Relaxed crystal structures

NaU2O2Br6 (Immm), relaxed in r2SCAN+rVV10:
{"group": "Immm", "cell": {"a": 4.107, "b": 11.948, "c": 12.91}, "sites": [["Na", "2a", 0, 0, 0], ["U", "4h", 0, 0.1812, 0.5], ["O", "4g", 0, 0.3218, 0], ["Br", "4i", 0, 0, 0.3546], ["Br", "8l", 0, 0.3485, 0.3546]]}

NaFe2O3 (P-3m1), relaxed in r2SCAN+rVV10:
{"group": "P-3m1", "cell": {"a": 3.004, "c": 7.827}, "sites": [["Na", "1a", 0, 0, 0], ["O", "2d", "1/3", "2/3", 0.2013], ["Fe", "2d", "2/3", "1/3", 0.3303], ["O", "1b", 0, 0, 0.5]]}

NaNiAsO4 (R-3), relaxed in r2SCAN+rVV10:
{"group": "R-3", "cell": {"a": 4.921, "c": 26.32}, "sites": [["Na", "6c", 0, 0, 0.287], ["Ni", "6c", 0, 0, 0.1644], ["As", "6c", 0, 0, 0.4335], ["O", "6c", 0, 0, 0.3707], ["O", "18f", 0.3254, -0.0095, 0.4542]]}

NaNi3O6Br (P3), relaxed in r2SCAN+rVV10:
{"group": "P3", "cell": {"a": 4.797, "c": 7.493}, "sites": [["Ni", "1a", 0, 0, -0.0003], ["Ni", "1b", "1/3", "2/3", -0.0041], ["Ni", "1c", "2/3", "1/3", 0], ["O", "3d", 0.3333, -0.0033, 0.1265], ["O", "3d", 0.669, 0.0027, 0.8723], ["Na", "1b", "1/3", "2/3", 0.4185], ["Br", "1c", "2/3", "1/3", 0.5064]]}

Na3Ni5O10Br2 (P1), relaxed in r2SCAN+rVV10:
{"group": "P1", "cell": {"a": 4.754, "b": 7.389, "c": 8.786, "alpha": 88.1, "beta": 80.75, "gamma": 108.13}, "sites": [["Ni", "1a", 0.3333, 0, 0], ["Ni", "1a", 0.9349, 0.2009, 0.0065], ["Ni", "1a", 0.5357, 0.4015, 0.0064], ["Ni", "1a", 0.1335, 0.6002, 0.012], ["Ni", "1a", 0.7312, 0.7992, 0.006], ["O", "1a", 0.9598, 0.9854, 0.1131], ["O", "1a", 0.551, 0.1842, 0.1137], ["O", "1a", 0.1831, 0.4033, 0.1267], ["O", "1a", 0.7587, 0.5874, 0.1211], ["O", "1a", 0.3618, 0.7929, 0.118], ["O", "1a", 0.69, -0.0049, 0.8867], ["O", "1a", 0.3113, 0.2175, 0.8956], ["O", "1a", 0.9154, 0.4158, 0.9009], ["O", "1a", 0.5032, 0.6132, 0.8979], ["O", "1a", 0.1026, 0.8086, 0.8947], ["Na", "1a", 0.199, -0.0188, 0.3355], ["Na", "1a", 0.3902, 0.4645, 0.3738], ["Na", "1a", 0.506, 0.8234, 0.6736], ["Br", "1a", 0.7429, 0.1498, 0.4545], ["Br", "1a", 0.961, 0.6531, 0.5305]]}

NaNi3O6Br (P1), relaxed in r2SCAN+rVV10:
{"group": "P1", "cell": {"a": 4.803, "b": 4.804, "c": 7.869, "alpha": 80.69, "beta": 111.83, "gamma": 120.02}, "sites": [["Ni", "1a", 0, 0, 0], ["Ni", "1a", 0.3323, 0.6664, -0.0001], ["Ni", "1a", 0.6669, 0.3345, 0.0006], ["O", "1a", 0.4196, 0.008, 0.1311], ["O", "1a", 0.081, 0.3369, 0.1311], ["O", "1a", 0.7488, 0.6776, 0.1324], ["O", "1a", 0.5838, -0.005, 0.8708], ["O", "1a", 0.9182, 0.66, 0.87], ["O", "1a", 0.2497, 0.3251, 0.8706], ["Na", "1a", 0.9429, 0.0072, 0.4225], ["Br", "1a", 0.3339, 0.6796, 0.5113]]}

Na3Ni5O10Br2 (Cm), relaxed in r2SCAN+rVV10:
{"group": "Cm", "cell": {"a": 4.831, "b": 13.863, "c": 8.39, "beta": 100}, "sites": [["Ni", "2a", 0, 0, 0], ["Ni", "4b", -0.0012, 0.2, -0.0066], ["Ni", "4b", -0.0009, 0.4005, -0.0046], ["O", "2a", 0.6745, 0, 0.1189], ["O", "4b", 0.6993, 0.202, 0.1121], ["O", "4b", 0.7053, 0.3985, 0.1102], ["O", "2a", 0.3242, 0, 0.8739], ["O", "4b", 0.296, 0.2006, 0.8791], ["O", "4b", 0.2956, 0.4012, 0.8825], ["Na", "4b", 0.973, 0.3275, 0.3462], ["Na", "2a", 0.0882, 0.5, 0.6516], ["Br", "4b", 0.0224, 0.1333, 0.5073]]}

Na3Ni5O10Br2 (P1), relaxed in r2SCAN+U:
{"group": "P1", "cell": {"a": 4.775, "b": 7.393, "c": 9.014, "alpha": 81.19, "beta": 84.51, "gamma": 107.95}, "sites": [["Ni", "1a", 0.3333, 0, 0], ["Ni", "1a", 0.935, 0.2015, 0.0013], ["Ni", "1a", 0.5376, 0.402, 0.0043], ["Ni", "1a", 0.1355, 0.5997, 0.0084], ["Ni", "1a", 0.7324, 0.7998, 0.0016], ["O", "1a", 0.9638, 0.9725, 0.1083], ["O", "1a", 0.5564, 0.1697, 0.1096], ["O", "1a", 0.1922, 0.387, 0.1226], ["O", "1a", 0.7681, 0.5747, 0.1148], ["O", "1a", 0.3708, 0.775, 0.1133], ["O", "1a", 0.6794, 0.0111, 0.8857], ["O", "1a", 0.3104, 0.2315, 0.8952], ["O", "1a", 0.9103, 0.4318, 0.8989], ["O", "1a", 0.499, 0.6279, 0.8964], ["O", "1a", 0.0986, 0.8237, 0.894], ["Na", "1a", 0.1457, 0.0958, 0.3254], ["Na", "1a", 0.4119, 0.5632, 0.36], ["Na", "1a", 0.4896, 0.8794, 0.6688], ["Br", "1a", 0.6879, 0.237, 0.4486], ["Br", "1a", 0.951, 0.7375, 0.5175]]}
